Relaxed surfaces of Fe2GeO5 (Pmc21)

Miller indices refer to the conventional cell with roughly a = 15.5 Å, b = 6.2 Å, c = 5.3 Å. A slab's termination, or an adsorbate's site, needn't be the most stable one. Unless it was free, the lattice is the bulk crystal's, which may come from another functional.

A (100) slab (8 Fe, 4 Ge and 20 O atoms), relaxed in r2SCAN:
32
Lattice="5.1897 0 0 0 6.0472 0 0 0 29.8684" pbc="T T F"
O 3.809 5.859 7.775
Fe 2.708 0.559 9.041
Fe 4.954 5.124 9.026
O 0.85 0.62 9.358
O 3.344 2.191 9.7
O 0.789 3.695 9.672
Fe 5.174 2.045 10.218
O 3.432 5.22 10.206
Fe 2.502 3.684 10.597
O 5.154 1.817 11.988
O 2.44 3.626 12.388
O 2.975 0.353 13.116
O 0.379 5.307 13.21
Ge 4.671 0.764 13.277
Ge 2.072 4.932 13.473
O 4.984 1.621 14.768
O 2.389 4.398 15.103
Ge 4.667 1.087 16.398
Ge 2.076 5.254 16.594
O 2.974 0.712 16.66
O 0.38 5.666 16.755
O 5.035 2.392 17.483
O 2.56 4.203 17.883
Fe 5.1 2.336 19.274
O 0.84 0.8 19.665
Fe 2.582 3.975 19.653
O 3.386 2.325 20.2
O 0.752 3.828 20.171
O 3.448 5.4 20.512
Fe 2.362 0.895 20.846
Fe 0.116 5.46 20.831
O 1.217 0.161 22.096
